Relaxed point defects in Ga4Mg5Li2Te12 (I-4)

Each is one defect in a periodic cell, named by the atoms that it adds and removes. Nearby atoms may have rearranged, and its site needn't be the most stable one. Unless it was free, the lattice is the bulk crystal's, which may come from another functional.

One interstitial Te atom (Ga16Li8Mg20Te49, charge -2), loosely relaxed in r2SCAN:
93
Lattice="-12.5994 0 0 -6.2997 -12.5994 0 3.1499 3.1499 18.5874" pbc="T T T"
Ga -6.352 -6.27 0.002
Ga -12.664 -12.501 0.061
Ga -11.704 -7.083 1.008
Te -17.394 -10.878 1.32
Te -7.912 -1.67 1.308
Te -11.177 -10.772 1.405
Te -7.861 -7.936 1.403
Te -4.844 -4.59 1.393
Te -1.543 -1.666 1.381
Te -14.357 -8.162 1.531
Te -10.813 -4.167 1.507
Mg -3.214 0.067 2.842
Ga -6.308 -9.404 2.927
Mg -9.644 -6.251 2.909
Ga -6.415 -3.142 2.942
Mg -9.536 -0.005 2.925
Mg -3.183 -6.304 2.954
Ga -12.516 -3.024 3.001
Ga -12.82 -9.491 3.103
Te -4.848 -1.597 4.436
Te -7.863 -10.916 4.455
Te -7.845 -4.665 4.548
Te -14.102 -4.608 4.459
Te -14.175 -11.135 4.645
Te -11.228 -7.925 4.585
Te -4.861 -7.917 4.564
Te -11.189 -1.455 4.66
Mg -15.798 -9.472 6.129
Mg -9.495 -9.402 6.104
Li -6.345 -6.274 6.119
Li -12.675 -6.226 6.11
Mg -9.493 -3.089 6.105
Mg -3.185 -3.118 6.054
Li -6.287 -0.077 6.172
Li -0.111 0.154 6.164
Te -11.02 -11.076 7.723
Te -14.272 -7.755 7.706
Te -7.976 -7.734 7.74
Te -11.012 -4.777 7.726
Te -4.724 -4.774 7.706
Te -1.683 -1.429 7.707
Te -17.335 -11.072 7.797
Te -7.984 -1.461 7.789
Mg -12.646 -9.402 9.285
Mg -6.357 -9.386 9.317
Ga -9.507 -6.262 9.304
Ga -3.203 -6.271 9.252
Mg -6.363 -3.152 9.305
Mg -12.612 -3.072 9.257
Ga -9.493 0.046 9.34
Ga -3.194 0.05 9.274
Te -4.659 -7.789 10.849
Te -1.67 -4.751 10.756
Te -4.7 -1.469 10.797
Te -1.738 1.591 10.85
Te -10.981 -7.794 10.867
Te -8.024 -4.762 10.887
Te -10.984 -1.47 10.893
Te -8.006 1.592 10.878
Li -3.137 -3.084 12.257
Li -15.808 -9.406 12.517
Li -9.488 -9.397 12.513
Mg -12.674 -6.251 12.463
Mg -6.349 -6.313 12.51
Li -9.493 -3.107 12.508
Mg -6.301 0.063 12.472
Mg -0.049 0.108 12.501
Te -4.59 -4.649 13.851
Te -1.754 -1.528 13.938
Te -7.752 -1.664 14.042
Te -14.153 -7.921 14.103
Te -7.923 -7.899 14.137
Te -11.244 -4.523 14.05
Te -4.811 1.718 14.121
Te 1.515 1.692 14.138
Ga -6.102 -3.221 15.471
Ga -0.235 -2.958 15.54
Ga -12.632 -9.392 15.685
Ga -6.349 -9.392 15.651
Mg -3.192 -6.264 15.67
Mg -3.187 0.089 15.727
Mg -9.507 -5.967 15.791
Mg -9.495 -0.188 15.765
Te -7.109 -5.071 16.968
Te -9.448 -3.15 17.148
Te -11.185 -7.825 17.243
Te -1.508 -4.609 17.2
Te -4.878 -1.607 17.2
Te -11.693 -1.27 17.161
Te -7.777 1.61 17.216
Te -4.852 -7.906 17.271
Te -1.504 1.716 17.296
Ga 3.132 3.132 18.582

One interstitial Te atom (Ga16Li8Mg20Te49, charge -1, atomic moments summing to 0.6 μB), loosely relaxed in r2SCAN:
93
Lattice="-12.5994 0 0 -6.2997 -12.5994 0 3.1499 3.1499 18.5874" pbc="T T T"
Ga -12.66 -12.52 0.025
Ga -6.33 -6.262 0.004
Ga -11.896 -6.843 0.814
Te -17.38 -10.871 1.317
Te -7.875 -1.677 1.327
Te -11.138 -10.853 1.402
Te -7.834 -7.946 1.403
Te -4.807 -4.582 1.386
Te -1.518 -1.714 1.352
Te -14.219 -8.124 1.524
Te -10.859 -4.372 1.527
Ga -6.294 -9.426 2.941
Mg -3.16 -6.292 2.949
Mg -9.495 0.012 2.914
Mg -3.155 0.021 2.861
Mg -9.455 -6.254 3.014
Ga -12.549 -3.082 3.011
Ga -6.346 -3.12 2.953
Ga -12.721 -9.538 3.098
Te -7.832 -10.934 4.469
Te -11.159 -7.931 4.53
Te -4.821 -7.924 4.53
Te -14.096 -4.631 4.497
Te -4.806 -1.589 4.464
Te -14.15 -11.105 4.633
Te -7.771 -4.62 4.59
Te -11.148 -1.51 4.591
Mg -15.785 -9.464 6.146
Mg -9.471 -9.413 6.122
Li -12.634 -6.275 6.101
Li -6.304 -6.296 6.117
Mg -9.491 -3.098 6.14
Mg -3.173 -3.116 6.107
Li -0.069 0.097 6.134
Li -6.286 -0.07 6.17
Te -11.014 -11.082 7.717
Te -14.262 -7.755 7.715
Te -7.961 -7.727 7.737
Te -11.022 -4.79 7.734
Te -4.724 -4.784 7.714
Te -1.655 -1.427 7.726
Te -17.333 -11.083 7.777
Te -7.985 -1.446 7.783
Mg -12.641 -9.417 9.289
Mg -6.348 -9.393 9.309
Ga -9.5 -6.264 9.307
Ga -3.201 -6.271 9.259
Mg -12.618 -3.091 9.291
Mg -6.371 -3.147 9.298
Ga -9.499 0.048 9.341
Ga -3.185 0.054 9.28
Te -1.701 -4.755 10.789
Te -4.704 -1.471 10.787
Te -1.744 1.607 10.849
Te -10.973 -7.806 10.865
Te -4.659 -7.787 10.851
Te -8.028 -4.753 10.887
Te -10.977 -1.474 10.9
Te -8.011 1.587 10.881
Li -3.24 -3.143 12.288
Mg -12.69 -6.285 12.447
Li -15.786 -9.38 12.497
Li -9.472 -9.374 12.532
Mg -6.352 -6.302 12.5
Li -9.491 -3.107 12.518
Mg -6.302 0.054 12.462
Mg -0.068 0.099 12.474
Te -1.815 -1.538 13.872
Te -4.675 -4.657 13.968
Te -11.271 -4.532 14.03
Te -14.167 -7.923 14.134
Te -7.762 -1.65 14.062
Te -4.82 1.729 14.11
Te 1.472 1.756 14.078
Te -7.935 -7.845 14.17
Ga -0.308 -2.966 15.465
Ga -6.187 -3.21 15.577
Ga -12.639 -9.408 15.687
Ga -6.365 -9.37 15.653
Mg -3.192 -6.272 15.713
Mg -9.547 -0.074 15.668
Mg -3.216 0.07 15.691
Mg -9.545 -5.988 15.791
Te -9.62 -3.007 17.035
Te 0.794 -1.164 17.018
Te -7.24 -5.017 17.168
Te -1.485 -4.601 17.208
Te -4.882 -1.597 17.239
Te -7.79 1.59 17.222
Te -4.865 -7.913 17.299
Te -11.204 -7.837 17.264
Te -1.514 1.694 17.27
Ga -9.453 3.132 18.582

One interstitial Li atom (Ga16Li9Mg20Te48, charge +1), relaxed in r2SCAN:
93
Lattice="-12.5994 0 0 -6.2997 -12.5994 0 3.1499 3.1499 18.5874" pbc="T T T"
Ga -12.641 -12.582 0.041
Ga -12.552 -6.361 0.04
Li -3.151 -3.175 0.016
Te -17.345 -10.897 1.33
Te -11.061 -10.91 1.326
Te -14.128 -8.031 1.33
Te -7.85 -8.05 1.333
Te -11.056 -4.606 1.324
Te -7.835 -1.738 1.327
Te -4.845 -4.738 1.458
Te -1.452 -1.611 1.457
Ga -12.591 -9.469 2.941
Ga -6.294 -9.473 2.938
Mg -9.441 -6.32 2.901
Mg -9.449 -0.02 2.902
Mg -3.11 -6.388 2.974
Ga -12.549 -3.206 2.986
Ga -6.335 -3.136 2.987
Mg -3.184 0.043 2.971
Te -14.085 -11 4.473
Te -7.785 -10.97 4.51
Te -4.796 -7.986 4.515
Te -11.089 -7.949 4.476
Te -14.085 -4.696 4.498
Te -7.805 -4.693 4.501
Te -11.067 -1.66 4.504
Te -4.788 -1.658 4.504
Mg -9.441 -9.451 6.15
Li -12.583 -6.335 6.101
Li -6.286 -6.324 6.093
Li -6.294 -0.022 6.101
Li 0.013 -0.026 6.088
Mg -15.728 -9.5 6.153
Mg -9.437 -3.178 6.174
Mg -3.133 -3.177 6.161
Te -17.267 -11.176 7.737
Te -10.96 -11.159 7.727
Te -14.194 -7.811 7.735
Te -7.896 -7.789 7.741
Te -10.972 -4.867 7.746
Te -4.663 -4.869 7.734
Te -7.892 -1.499 7.745
Te -1.591 -1.498 7.736
Mg -12.574 -9.488 9.304
Mg -6.278 -9.481 9.292
Ga -9.43 -6.329 9.309
Ga -3.129 -6.342 9.297
Mg -12.583 -3.185 9.309
Mg -6.274 -3.186 9.303
Ga -9.434 -0.037 9.305
Ga -3.126 -0.026 9.293
Te -10.895 -7.873 10.872
Te -4.604 -7.867 10.865
Te -7.967 -4.788 10.869
Te -1.667 -4.807 10.865
Te -10.9 -1.57 10.876
Te -4.588 -1.564 10.859
Te -7.972 1.504 10.865
Te -1.663 1.509 10.86
Mg -12.599 -6.358 12.45
Mg -6.279 -6.32 12.448
Mg -6.286 -0.038 12.433
Mg 0.007 -0.035 12.443
Li -15.738 -9.481 12.503
Li -9.425 -9.49 12.511
Li -9.45 -3.196 12.517
Li -3.142 -3.197 12.498
Te -14.124 -7.979 14.125
Te -7.809 -7.954 14.105
Te -11.092 -4.701 14.106
Te -4.773 -4.677 14.123
Te -7.791 -1.693 14.089
Te -1.516 -1.681 14.101
Te -4.801 1.634 14.091
Te 1.517 1.622 14.103
Ga -6.263 -9.434 15.619
Ga -12.636 -3.218 15.621
Mg -3.214 -0.065 15.631
Mg -9.379 0.012 15.626
Ga -12.597 -9.47 15.658
Mg -9.448 -6.325 15.703
Mg -3.148 -6.325 15.695
Ga -6.3 -3.187 15.659
Te -11.035 -1.713 17.143
Te -1.561 1.665 17.145
Te -11.173 -7.923 17.266
Te -4.862 -7.937 17.274
Te -7.723 -4.73 17.27
Te -1.435 -4.718 17.279
Te -4.869 -1.641 17.269
Te -7.733 1.59 17.269
Ga -15.705 -9.431 18.553
Ga -3.194 -3.219 18.552

One interstitial Mg atom (Ga16Li8Mg21Te48, charge +2), loosely relaxed in r2SCAN:
93
Lattice="-12.5994 0 0 -6.2997 -12.5994 0 3.1499 3.1499 18.5874" pbc="T T T"
Ga -12.663 -12.544 0.071
Ga -12.536 -6.354 0.07
Te -17.354 -10.872 1.322
Te -11.065 -10.88 1.32
Te -14.137 -8.013 1.319
Te -7.85 -8.019 1.321
Te -11.057 -4.575 1.321
Te -7.847 -1.721 1.321
Te -4.856 -4.73 1.487
Te -1.45 -1.568 1.488
Ga -12.602 -9.447 2.947
Ga -6.303 -9.446 2.934
Mg -9.439 -6.3 2.902
Mg -9.461 0.008 2.902
Mg -3.085 -6.397 3.002
Ga -12.537 -3.221 3.021
Ga -6.36 -3.071 3.019
Mg -3.217 0.105 3.003
Te -14.1 -10.971 4.47
Te -7.792 -10.932 4.512
Te -4.81 -7.963 4.51
Te -11.098 -7.925 4.466
Te -14.101 -4.675 4.514
Te -7.813 -4.661 4.498
Te -11.079 -1.636 4.501
Te -4.792 -1.623 4.514
Li -12.586 -6.32 6.107
Li -6.296 -6.298 6.093
Li -6.313 0.016 6.104
Li -0.004 -0.002 6.09
Mg -15.746 -9.473 6.163
Mg -9.455 -9.42 6.163
Mg -9.449 -3.152 6.187
Mg -3.149 -3.151 6.186
Te -17.294 -11.144 7.73
Te -10.984 -11.127 7.72
Te -14.217 -7.772 7.727
Te -7.911 -7.749 7.734
Te -10.993 -4.839 7.739
Te -4.692 -4.838 7.732
Te -7.907 -1.461 7.736
Te -1.606 -1.461 7.731
Mg -12.598 -9.451 9.29
Mg -6.3 -9.445 9.286
Ga -9.45 -6.297 9.301
Ga -3.152 -6.307 9.291
Mg -12.606 -3.156 9.3
Mg -6.302 -3.151 9.299
Ga -9.455 -0.002 9.291
Ga -3.149 0.006 9.285
Te -4.606 -1.537 10.847
Te -7.994 1.54 10.848
Te -10.91 -7.845 10.857
Te -4.619 -7.836 10.856
Te -7.993 -4.753 10.865
Te -1.689 -4.775 10.859
Te -10.915 -1.543 10.857
Te -1.69 1.545 10.852
Mg -12.611 -6.326 12.422
Mg -6.288 -6.277 12.42
Mg -6.301 0 12.397
Mg -0.003 0.001 12.4
Li -15.737 -9.435 12.48
Li -9.44 -9.445 12.494
Li -9.464 -3.152 12.498
Li -3.166 -3.168 12.479
Te -14.125 -7.949 14.118
Te -7.808 -7.922 14.089
Te -11.095 -4.675 14.091
Te -4.778 -4.652 14.119
Te -7.786 -1.666 14.071
Te -1.528 -1.646 14.073
Te 1.523 1.644 14.076
Te -4.815 1.667 14.069
Ga -12.596 -9.438 15.643
Ga -6.227 -9.386 15.566
Ga -12.679 -3.215 15.568
Ga -6.306 -3.162 15.645
Mg -3.255 -0.065 15.581
Mg -9.347 0.065 15.582
Mg -9.451 -6.299 15.693
Mg -3.151 -6.301 15.679
Te -11.019 -1.701 17.096
Te -1.585 1.7 17.096
Te -11.171 -7.901 17.261
Te -4.875 -7.909 17.27
Te -7.729 -4.702 17.263
Te -1.428 -4.695 17.273
Te -4.875 -1.614 17.264
Te -7.731 1.617 17.263
Ga -15.695 -9.386 18.516
Ga -3.209 -3.211 18.51
Mg 0 0.001 18.585

One interstitial Mg atom (Ga16Li8Mg21Te48, charge +1, atomic moments summing to 0.6 μB), loosely relaxed in r2SCAN:
93
Lattice="-12.5994 0 0 -6.2997 -12.5994 0 3.1499 3.1499 18.5874" pbc="T T T"
Mg -3.16 -3.138 0.006
Ga -12.699 -12.554 0.083
Ga -12.531 -6.346 0.081
Te -17.371 -10.882 1.331
Te -11.064 -10.87 1.327
Te -14.14 -8.014 1.336
Te -7.857 -8.016 1.334
Te -11.03 -4.57 1.328
Te -7.9 -1.75 1.355
Te -4.866 -4.719 1.494
Te -1.444 -1.564 1.484
Ga -12.6 -9.454 2.945
Ga -6.317 -9.454 2.933
Mg -9.434 -6.301 2.909
Mg -9.493 -0.007 2.912
Mg -3.106 -6.396 2.997
Ga -12.55 -3.234 3.02
Ga -6.375 -3.073 3.03
Mg -3.219 0.099 2.989
Te -14.105 -10.984 4.468
Te -7.804 -10.947 4.522
Te -4.813 -7.968 4.515
Te -11.109 -7.919 4.474
Te -14.116 -4.705 4.527
Te -7.809 -4.68 4.527
Te -11.098 -1.645 4.527
Te -4.792 -1.615 4.523
Mg -15.743 -9.477 6.147
Mg -9.458 -9.419 6.148
Li -12.592 -6.323 6.116
Li -6.285 -6.306 6.102
Li -6.31 0.021 6.105
Li -0.011 -0.002 6.096
Mg -9.45 -3.156 6.18
Mg -3.148 -3.154 6.169
Te -17.292 -11.141 7.731
Te -10.978 -11.124 7.723
Te -14.221 -7.782 7.731
Te -7.914 -7.755 7.735
Te -10.992 -4.84 7.742
Te -4.686 -4.834 7.736
Te -7.909 -1.462 7.733
Te -1.609 -1.469 7.734
Mg -12.594 -9.452 9.29
Mg -6.3 -9.445 9.288
Ga -9.449 -6.299 9.303
Ga -3.152 -6.309 9.293
Mg -12.605 -3.159 9.301
Mg -6.3 -3.147 9.294
Ga -9.456 -0.004 9.292
Ga -3.147 0.004 9.288
Te -4.612 -1.532 10.849
Te -7.98 1.532 10.842
Te -10.913 -7.846 10.858
Te -4.626 -7.829 10.859
Te -7.98 -4.755 10.857
Te -1.681 -4.782 10.86
Te -10.917 -1.544 10.856
Te -1.68 1.539 10.853
Mg -12.606 -6.33 12.439
Mg -6.289 -6.271 12.443
Mg -6.298 0.004 12.42
Mg 0.004 -0.001 12.419
Li -15.728 -9.439 12.456
Li -9.432 -9.441 12.49
Li -9.454 -3.155 12.484
Li -3.161 -3.165 12.468
Te 1.564 1.636 14.045
Te -14.135 -7.958 14.1
Te -7.811 -7.922 14.082
Te -11.07 -4.675 14.068
Te -4.76 -4.64 14.109
Te -7.789 -1.678 14.063
Te -1.535 -1.649 14.065
Te -4.803 1.681 14.066
Ga -12.596 -9.428 15.644
Ga -6.2 -9.389 15.558
Ga -12.662 -3.218 15.558
Ga -6.293 -3.153 15.648
Mg -3.237 -0.043 15.592
Mg -9.338 0.057 15.584
Mg -9.449 -6.302 15.692
Mg -3.137 -6.295 15.675
Te -11.024 -1.692 17.102
Te -1.569 1.72 17.1
Te -11.201 -7.869 17.256
Te -4.896 -7.847 17.256
Te -7.727 -4.696 17.257
Te -1.392 -4.716 17.252
Te -4.888 -1.576 17.253
Te -7.71 1.606 17.252
Ga -15.717 -9.373 18.475
Ga -3.205 -3.216 18.488

One interstitial Ga atom (Ga17Li8Mg20Te48, charge +3), loosely relaxed in r2SCAN:
93
Lattice="-12.5994 0 0 -6.2997 -12.5994 0 3.1499 3.1499 18.5874" pbc="T T T"
Ga -3.154 -3.149 0.002
Ga -12.64 -12.56 0.112
Ga -12.561 -6.335 0.111
Te -17.387 -10.911 1.311
Te -11.049 -10.869 1.31
Te -14.153 -8.023 1.311
Te -7.813 -7.98 1.312
Te -11.069 -4.562 1.321
Te -7.837 -1.731 1.321
Te -4.78 -4.663 1.457
Te -1.526 -1.637 1.454
Ga -12.6 -9.445 2.948
Ga -6.3 -9.446 2.925
Mg -9.433 -6.293 2.896
Mg -9.468 0.002 2.897
Mg -3.047 -6.408 3.016
Ga -12.559 -3.279 3.047
Ga -6.345 -3.014 3.046
Mg -3.254 0.115 3.017
Te -14.114 -10.965 4.453
Te -7.787 -10.942 4.487
Te -11.084 -7.927 4.451
Te -4.812 -7.95 4.484
Te -7.782 -4.656 4.473
Te -11.114 -1.641 4.472
Te -14.111 -4.696 4.559
Te -4.787 -1.604 4.557
Li -12.567 -6.344 6.125
Li -6.292 -6.3 6.099
Li -6.334 0.04 6.121
Li -0.007 0.001 6.096
Mg -15.75 -9.46 6.162
Mg -9.449 -9.43 6.164
Mg -9.451 -3.151 6.167
Mg -3.153 -3.151 6.231
Te -17.291 -11.141 7.721
Te -10.984 -11.124 7.723
Te -14.218 -7.775 7.731
Te -7.91 -7.752 7.727
Te -10.98 -4.842 7.728
Te -4.699 -4.846 7.745
Te -7.916 -1.466 7.725
Te -1.602 -1.454 7.739
Mg -12.594 -9.445 9.297
Mg -6.298 -9.446 9.282
Ga -9.444 -6.299 9.299
Ga -3.15 -6.31 9.298
Mg -12.599 -3.162 9.292
Mg -6.316 -3.156 9.302
Ga -9.453 -0.001 9.283
Ga -3.157 0.005 9.288
Te -10.906 -1.548 10.847
Te -4.617 -1.54 10.846
Te -7.988 1.537 10.844
Te -1.696 1.551 10.847
Te -10.909 -7.833 10.865
Te -4.619 -7.84 10.86
Te -7.992 -4.766 10.879
Te -1.685 -4.772 10.859
Mg -12.595 -6.3 12.429
Mg -6.301 -6.306 12.429
Mg -6.302 -0.001 12.397
Mg -0.002 0 12.36
Li -15.705 -9.414 12.463
Li -9.446 -9.448 12.486
Li -3.195 -3.191 12.462
Li -9.458 -3.147 12.491
Te -1.546 -1.648 14.03
Te 1.542 1.646 14.032
Te -7.819 -7.96 14.125
Te -14.103 -7.938 14.132
Te -4.8 -4.662 14.132
Te -11.086 -4.638 14.127
Te -7.801 -1.657 14.091
Te -4.8 1.66 14.085
Ga -6.174 -9.4 15.543
Ga -12.733 -3.202 15.547
Ga -12.588 -9.445 15.645
Ga -6.311 -3.154 15.647
Mg -3.26 -0.105 15.566
Mg -9.342 0.107 15.568
Mg -9.449 -6.297 15.704
Mg -3.153 -6.301 15.675
Te -11.091 -1.621 17.133
Te -1.513 1.622 17.13
Te -11.125 -7.944 17.266
Te -4.888 -7.911 17.27
Te -7.773 -4.654 17.268
Te -1.418 -4.694 17.273
Te -4.879 -1.6 17.274
Te -7.724 1.605 17.274
Ga -15.713 -9.401 18.475
Ga -3.19 -3.195 18.472

One interstitial Ga atom (Ga17Li8Mg20Te48, charge +1), loosely relaxed in r2SCAN:
93
Lattice="-12.5994 0 0 -6.2997 -12.5994 0 3.1499 3.1499 18.5874" pbc="T T T"
Ga -14.581 -4.373 1.142
Te -11.072 -10.866 1.302
Te -17.322 -10.841 1.327
Te -7.877 -8.051 1.319
Te -14.163 -7.998 1.315
Te -11.114 -4.573 1.298
Te -7.851 -1.687 1.299
Te -4.903 -4.697 1.403
Te -1.423 -1.565 1.423
Ga -12.599 -9.43 2.915
Ga -6.305 -9.444 2.931
Mg -9.463 -6.285 2.855
Mg -9.412 0.04 2.886
Mg -3.212 0.065 2.926
Mg -3.122 -6.314 3.013
Ga -6.368 -3.093 2.952
Ga -12.517 -3.108 3.052
Te -11.093 -7.908 4.447
Te -7.8 -10.963 4.48
Te -14.077 -10.943 4.477
Te -4.812 -7.953 4.513
Te -7.832 -4.664 4.461
Te -11.008 -1.577 4.53
Te -4.801 -1.636 4.469
Te -14.06 -4.625 4.588
Mg -15.742 -9.463 6.148
Mg -9.448 -9.423 6.119
Li -12.553 -6.319 6.12
Li -6.314 -6.282 6.071
Li -6.292 0.008 6.082
Li 0.012 0.021 6.088
Mg -9.416 -3.154 6.18
Mg -3.168 -3.114 6.183
Te -17.261 -11.142 7.742
Te -10.968 -11.12 7.708
Te -14.208 -7.772 7.724
Te -7.903 -7.763 7.721
Te -10.962 -4.832 7.749
Te -4.692 -4.834 7.726
Te -7.879 -1.465 7.746
Te -1.596 -1.446 7.729
Mg -12.59 -9.456 9.283
Mg -6.283 -9.446 9.282
Ga -9.425 -6.306 9.303
Ga -3.144 -6.3 9.283
Mg -6.286 -3.157 9.316
Mg -12.592 -3.145 9.291
Ga -9.426 -0.006 9.305
Ga -3.131 0.026 9.286
Te -10.899 -7.855 10.848
Te -4.604 -7.836 10.849
Te -1.673 -4.77 10.845
Te -4.589 -1.524 10.841
Te -7.965 -4.777 10.88
Te -10.905 -1.541 10.86
Te -7.96 1.532 10.867
Te -1.662 1.548 10.856
Mg -12.601 -6.334 12.412
Mg -6.248 0.008 12.436
Mg 0.011 -0.004 12.435
Li -9.431 -9.452 12.506
Li -15.74 -9.448 12.485
Mg -6.277 -6.317 12.46
Li -9.446 -3.157 12.5
Li -3.151 -3.159 12.473
Te -14.106 -7.961 14.099
Te -7.796 -7.964 14.116
Te -11.098 -4.679 14.07
Te -4.753 -4.658 14.097
Te -7.771 -1.658 14.06
Te -1.55 -1.632 14.082
Te -4.753 1.649 14.12
Te 1.512 1.664 14.089
Ga -12.559 -9.424 15.64
Ga -12.692 -3.216 15.554
Ga -6.279 -3.157 15.623
Mg -9.331 0.1 15.57
Ga -6.291 -9.462 15.671
Mg -9.442 -6.31 15.661
Mg -3.138 -6.318 15.671
Mg -3.142 0.007 15.723
Te -10.995 -1.711 16.999
Te -7.671 -4.75 17.223
Te -7.698 1.632 17.248
Te -11.132 -7.898 17.254
Te -4.846 -7.911 17.263
Te -1.441 -4.694 17.26
Te -4.876 -1.625 17.258
Te -1.423 1.605 17.296
Ga -15.655 -9.369 18.522
Ga -9.386 -3.249 18.531
Ga -3.229 -3.223 18.537
Ga -9.441 -9.439 18.579

One interstitial Ga atom (Ga17Li8Mg20Te48, charge +2, atomic moments summing to 0.6 μB), relaxed in r2SCAN:
93
Lattice="-12.5994 0 0 -6.2997 -12.5994 0 3.1499 3.1499 18.5874" pbc="T T T"
Ga -12.625 -12.556 0.081
Ga -12.524 -6.358 0.078
Ga -3.131 -3.149 0.13
Te -11.033 -10.885 1.325
Te -7.878 -8.088 1.341
Te -14.117 -8.03 1.319
Te -11.036 -4.582 1.317
Te -7.817 -1.731 1.319
Te -17.283 -10.83 1.35
Te -4.905 -4.818 1.491
Te -1.349 -1.494 1.495
Ga -12.573 -9.454 2.949
Mg -9.427 -6.313 2.904
Mg -9.423 -0.004 2.911
Ga -6.279 -9.454 2.959
Mg -3.068 -6.42 3
Ga -12.509 -3.223 3.013
Ga -6.343 -3.097 3.012
Mg -3.189 0.101 3.012
Te -14.066 -10.979 4.477
Te -7.759 -10.953 4.535
Te -4.794 -7.958 4.532
Te -11.083 -7.928 4.477
Te -14.089 -4.675 4.491
Te -7.798 -4.678 4.498
Te -11.051 -1.646 4.501
Te -4.766 -1.648 4.497
Li -12.582 -6.313 6.102
Li -6.279 -6.295 6.111
Li -6.282 -0.006 6.101
Li 0.031 -0.024 6.107
Mg -15.721 -9.483 6.162
Mg -9.433 -9.425 6.165
Mg -9.427 -3.167 6.19
Mg -3.127 -3.163 6.186
Te -17.255 -11.161 7.736
Te -10.953 -11.144 7.72
Te -14.189 -7.786 7.729
Te -7.886 -7.761 7.741
Te -10.971 -4.855 7.741
Te -4.66 -4.848 7.745
Te -7.878 -1.48 7.737
Te -1.583 -1.479 7.737
Mg -12.567 -9.465 9.29
Mg -6.268 -9.461 9.284
Ga -9.426 -6.31 9.308
Ga -3.12 -6.323 9.298
Mg -12.577 -3.17 9.305
Mg -6.277 -3.167 9.309
Ga -9.416 -0.018 9.298
Ga -3.123 -0.007 9.29
Te -10.884 -7.859 10.867
Te -4.593 -7.851 10.861
Te -7.972 -4.767 10.877
Te -1.658 -4.788 10.866
Te -10.882 -1.558 10.861
Te -4.585 -1.545 10.855
Te -7.952 1.523 10.855
Te -1.656 1.53 10.852
Mg -12.573 -6.328 12.435
Mg -6.273 -6.301 12.428
Mg -6.269 -0.012 12.424
Mg 0.029 -0.011 12.402
Li -9.408 -9.467 12.498
Li -15.696 -9.447 12.475
Li -9.441 -3.16 12.514
Li -3.143 -3.18 12.478
Te -14.082 -7.967 14.114
Te -7.778 -7.953 14.109
Te -11.075 -4.667 14.117
Te -4.768 -4.658 14.111
Te -7.784 -1.659 14.096
Te -1.508 -1.651 14.073
Te -4.76 1.641 14.1
Te 1.563 1.631 14.073
Ga -12.555 -9.455 15.646
Ga -6.167 -9.4 15.578
Ga -12.68 -3.213 15.588
Ga -6.294 -3.169 15.641
Mg -3.209 -0.092 15.625
Mg -9.335 0.071 15.626
Mg -9.423 -6.311 15.694
Mg -3.122 -6.308 15.652
Te -11.03 -1.691 17.133
Te -1.523 1.682 17.123
Te -11.129 -7.918 17.263
Te -4.826 -7.896 17.268
Te -7.72 -4.701 17.26
Te -1.426 -4.718 17.274
Te -4.866 -1.64 17.271
Te -7.686 1.619 17.278
Ga -15.605 -9.329 18.514
Ga -3.25 -3.285 18.516

Te in place of one Li atom (Ga16Li7Mg20Te49, charge +1), relaxed in r2SCAN:
92
Lattice="-12.5994 0 0 -6.2997 -12.5994 0 3.1499 3.1499 18.5874" pbc="T T T"
Te -7.849 -7.928 1.224
Te -17.387 -10.877 1.27
Te -11.037 -10.889 1.304
Te -11.097 -4.654 1.266
Te -4.761 -4.57 1.337
Te -7.783 -1.681 1.289
Te -1.551 -1.718 1.294
Te -14.141 -8.027 1.35
Ga -6.271 -9.314 2.773
Ga -12.712 -3.289 2.821
Mg -3.257 -0.117 2.826
Mg -9.355 0.119 2.78
Ga -12.565 -9.456 2.914
Mg -9.448 -6.294 2.87
Mg -3.156 -6.29 2.893
Ga -6.301 -3.135 2.927
Te -10.807 -1.906 4.137
Te -7.928 -10.819 4.264
Te -14.052 -10.969 4.478
Te -11.022 -7.982 4.466
Te -4.827 -7.92 4.462
Te -14.111 -4.683 4.519
Te -7.812 -4.67 4.464
Te -4.804 -1.661 4.525
Te 0.65 0.434 5.444
Mg -15.729 -9.434 6.06
Li -12.551 -6.34 6.058
Li -6.314 -6.291 6.08
Li -6.293 -0.006 6.1
Mg -9.409 -3.232 6.236
Mg -3.108 -3.108 6.214
Mg -9.501 -9.478 6.262
Te -14.217 -7.763 7.702
Te -7.945 -7.75 7.743
Te -4.688 -4.832 7.719
Te -11.014 -11.178 7.798
Te -11.038 -4.829 7.765
Te -7.92 -1.474 7.754
Te -1.625 -1.397 7.789
Te -17.137 -10.954 7.963
Mg -12.643 -9.459 9.297
Ga -9.501 -6.3 9.332
Ga -3.168 -6.317 9.28
Mg -6.302 -3.19 9.321
Mg -12.692 -3.141 9.319
Mg -6.455 -9.412 9.417
Ga -9.406 -0.101 9.43
Ga -3.198 -0.083 9.383
Te -10.961 -7.853 10.87
Te -4.637 -7.845 10.861
Te -7.997 -4.788 10.876
Te -1.724 -4.8 10.876
Te -10.956 -1.584 10.911
Te -4.689 -1.583 10.939
Te -7.983 1.523 10.918
Te -1.746 1.497 10.937
Li -15.768 -9.437 12.531
Li -9.485 -9.434 12.535
Mg -12.629 -6.313 12.479
Mg -6.293 -6.301 12.48
Li -9.445 -3.179 12.54
Li -3.161 -3.177 12.536
Mg -6.317 -0.012 12.539
Mg -0.002 0.004 12.506
Te -14.131 -7.955 14.144
Te -7.814 -7.963 14.103
Te -11.1 -4.666 14.11
Te -4.792 -4.656 14.14
Te -1.525 -1.664 14.116
Te 1.539 1.641 14.13
Te -4.797 1.668 14.136
Te -7.846 -1.666 14.15
Ga -6.294 -9.456 15.647
Ga -12.61 -9.447 15.69
Mg -9.456 -6.317 15.669
Mg -3.152 -6.294 15.72
Ga -12.606 -3.159 15.654
Ga -6.309 -3.156 15.68
Mg -9.457 -0.011 15.735
Mg -3.151 0.007 15.677
Te -4.877 -1.574 17.249
Te -1.423 1.602 17.238
Te -11.144 -7.913 17.269
Te -4.875 -7.918 17.264
Te -7.747 -4.728 17.25
Te -1.445 -4.668 17.272
Te -11.174 -1.64 17.271
Te -7.736 1.603 17.294
Ga -3.163 -9.454 18.545
Ga -9.408 -9.446 18.537
Ga -9.48 -3.218 18.538
Ga -3.134 -3.077 18.53
